Relaxed structures from a DFT study of Si vacancy in RuSi (Pm-3m)

They can include metastable forms and reference structures, such as a clean host or a free molecule. Learned potentials proposed many of the starting structures, and made any amorphous part.

A periodic cell (Ru54Si53), relaxed in r2SCAN:
107
Lattice="8.7413 8.7413 0 8.7413 0 8.7413 8.7413 -8.7413 0" pbc="T T T"
Ru 5.827 -2.914 0.001
Ru 8.746 -2.9 0.004
Ru 11.65 -2.899 0.005
Ru 5.842 0.005 0.004
Ru 8.747 0.006 0.005
Ru 11.651 0.006 0.005
Ru 14.556 0.005 0.005
Ru 5.842 2.909 0.004
Ru 8.747 2.91 0.004
Ru 11.65 2.91 0.005
Ru 14.556 2.909 0.004
Ru 5.827 5.828 0.001
Ru 8.746 5.815 0.004
Ru 11.65 5.815 0.004
Si 10.198 -4.465 1.456
Si 7.292 -4.378 1.456
Si 13.104 -4.378 1.457
Si 7.286 -1.455 1.456
Si 10.198 -1.463 1.456
Si 13.11 -1.455 1.456
Si 4.363 -1.449 1.456
Si 16.034 -1.449 1.457
Si 4.276 1.458 1.457
Si 7.278 1.457 1.456
Si 10.198 1.457 1.456
Si 13.118 1.457 1.456
Si 16.12 1.457 1.456
Si 7.286 4.37 1.456
Si 10.198 4.377 1.456
Si 13.11 4.369 1.456
Si 10.198 7.38 1.456
Ru 11.687 -5.795 2.946
Ru 5.828 -2.914 2.912
Ru 8.746 -2.9 2.909
Ru 11.65 -2.9 2.909
Ru 14.569 -2.914 2.912
Ru 5.841 0.005 2.909
Ru 8.747 0.006 2.909
Ru 11.65 0.005 2.908
Ru 14.556 0.005 2.909
Ru 17.451 -0.032 2.947
Ru 5.84 2.909 2.909
Ru 8.746 2.909 2.908
Ru 11.649 2.909 2.908
Ru 14.555 2.909 2.909
Ru 17.45 2.947 2.945
Ru 8.746 5.814 2.909
Ru 11.65 5.814 2.909
Ru 11.688 8.709 2.946
Si 18.939 1.458 4.275
Si 13.104 -7.284 4.362
Si 10.198 -4.378 4.362
Si 13.095 -4.387 4.353
Si 16.025 -4.37 4.37
Si 7.284 -1.457 4.37
Si 10.198 -1.455 4.369
Si 13.112 -1.457 4.371
Si 16.043 -1.44 4.353
Si 18.94 -1.449 4.362
Si 7.286 1.457 4.369
Si 10.198 1.457 4.376
Si 13.11 1.457 4.368
Si 16.033 1.457 4.362
Si 10.198 4.369 4.368
Si 13.112 4.371 4.37
Si 16.043 4.354 4.353
Si 13.095 7.301 4.353
Ru 14.569 -8.739 5.827
Ru 14.569 -5.828 5.827
Ru 8.743 -2.913 5.827
Ru 11.654 -2.913 5.827
Ru 14.569 -2.913 5.827
Ru 17.484 -2.913 5.827
Ru 8.746 0.005 5.814
Ru 11.65 0.005 5.813
Ru 14.569 0.002 5.827
Ru 17.487 0.005 5.841
Ru 20.392 0.005 5.84
Ru 8.746 2.909 5.813
Ru 11.65 2.909 5.814
Ru 14.569 2.913 5.827
Ru 17.487 2.91 5.84
Ru 20.391 2.909 5.841
Ru 11.654 5.828 5.827
Ru 14.569 5.828 5.827
Si 16.034 -7.284 7.292
Si 13.112 -4.37 7.284
Si 16.043 -4.387 7.301
Si 18.939 -4.378 7.292
Si 16.026 -1.457 7.284
Si 18.939 -1.455 7.285
Si 21.853 -1.457 7.284
Si 10.198 -1.449 7.292
Si 13.095 -1.439 7.301
Si 13.104 1.457 7.291
Si 16.027 1.457 7.285
Si 18.939 1.457 7.278
Si 21.852 1.457 7.285
Si 13.095 4.354 7.301
Si 16.025 4.371 7.284
Si 18.939 4.37 7.285
Si 16.043 7.302 7.301
Si 10.198 1.457 7.378
Ru 17.451 -5.795 8.708
Ru 11.688 -0.031 8.708
Ru 11.688 2.947 8.708
Ru 17.451 8.71 8.709
